Relaxed surfaces of Nd3Ag4Si4 (Immm)

Miller indices refer to the conventional cell with roughly a = 4.3 Å, b = 7.0 Å, c = 14.6 Å. A slab's termination, or an adsorbate's site, needn't be the most stable one. Unless it was free, the lattice is the bulk crystal's, which may come from another functional.

A (121) slab with H added as an adsorbate (Ag12HNd9Si12), relaxed in r2SCAN with the first 17 atoms held:
34
Lattice="8.3721 0 0 -3.0975 9.9528 0 0 0 22.4217" pbc="T T F"
Ag 2.037 8.949 6.66
Si 5.647 1.447 6.799
Si 1.539 2.885 6.981
Nd 0.944 5.822 6.978
Ag -0.926 3.312 7.1
Nd 8.339 0.052 7.333
Ag 6.227 6.603 7.444
Ag 3.156 1.043 7.65
Nd 4.244 4.044 7.577
Si 3.676 7.15 7.614
Si -0.416 8.447 7.827
Ag 6.255 2.084 9.212
Si 6.804 4.705 9.379
Si 2.698 6.016 9.546
Nd 2.164 9.101 9.613
Ag 0.194 6.684 9.805
Nd 1.152 3.264 9.961
Ag -0.963 9.872 9.996
Nd 5.444 7.384 10.278
Si 7.991 0.512 10.406
Ag 4.447 4.405 10.571
Si 3.846 1.795 10.788
Si -0.328 8.077 12.051
Nd 6.462 2.519 12.313
Ag -0.801 5.552 12.337
Si 3.952 9.348 12.336
Ag 1.433 9.859 12.536
Nd 2.425 6.571 12.573
Ag 3.285 3.33 12.85
Nd 1.446 0.745 12.871
Si 0.816 3.736 12.931
Si 5.077 5.141 13.015
Ag 5.627 7.596 13.23
H 0.135 2.724 13.934

A (121) slab with H added as an adsorbate (Ag12HNd9Si12), relaxed in r2SCAN with the first 17 atoms held:
34
Lattice="8.3721 0 0 -3.0975 9.9528 0 0 0 22.4217" pbc="T T F"
Ag 2.037 8.949 6.66
Si 5.647 1.447 6.799
Si 1.539 2.885 6.981
Nd 0.944 5.822 6.978
Ag -0.926 3.312 7.1
Nd 8.339 0.052 7.333
Ag 6.227 6.603 7.444
Ag 3.156 1.043 7.65
Nd 4.244 4.044 7.577
Si 3.676 7.15 7.614
Si -0.416 8.447 7.827
Ag 6.255 2.084 9.212
Si 6.804 4.705 9.379
Si 2.698 6.016 9.546
Nd 2.164 9.101 9.613
Ag 0.194 6.684 9.805
Nd 1.152 3.264 9.961
Ag -0.987 9.856 9.994
Nd 5.437 7.408 10.254
Si 7.961 0.507 10.417
Ag 4.549 4.388 10.622
Si 3.804 1.722 10.837
Ag -0.893 5.432 12.08
Si -0.41 8.01 12.072
Si 3.926 9.276 12.323
Nd 6.401 2.416 12.394
Ag 1.403 9.724 12.54
Nd 2.286 6.484 12.563
Ag 3.111 3.347 12.715
Nd 1.393 0.687 12.886
Si 0.672 3.637 12.956
Si 4.965 5.067 13.183
Ag 5.562 7.489 13.236
H 5.721 4.107 14.113

A (121) slab with H added as an adsorbate (Ag12HNd9Si12), relaxed in r2SCAN with the first 17 atoms held:
34
Lattice="8.3721 0 0 -3.0975 9.9528 0 0 0 22.4217" pbc="T T F"
Ag 2.037 8.949 6.66
Si 5.647 1.447 6.799
Si 1.539 2.885 6.981
Nd 0.944 5.822 6.978
Ag -0.926 3.312 7.1
Nd 8.339 0.052 7.333
Ag 6.227 6.603 7.444
Ag 3.156 1.043 7.65
Nd 4.244 4.044 7.577
Si 3.676 7.15 7.614
Si -0.416 8.447 7.827
Ag 6.255 2.084 9.212
Si 6.804 4.705 9.379
Si 2.698 6.016 9.546
Nd 2.164 9.101 9.613
Ag 0.194 6.684 9.805
Nd 1.152 3.264 9.961
Ag -0.967 9.845 10.034
Si 3.869 1.855 10.25
Nd 5.427 7.378 10.267
Si 7.985 0.509 10.411
Ag 4.389 4.369 10.608
Si -0.362 8.035 12.048
Ag -0.83 5.459 12.236
Si 3.917 9.317 12.315
Nd 6.372 2.444 12.358
Nd 2.351 6.459 12.549
Ag 1.399 9.777 12.627
Nd 1.42 0.716 12.924
Ag 3.256 3.283 12.932
Si 0.753 3.617 12.926
Si 5.057 5.124 12.985
Ag 5.59 7.559 13.211
H 3.876 1.486 13.396
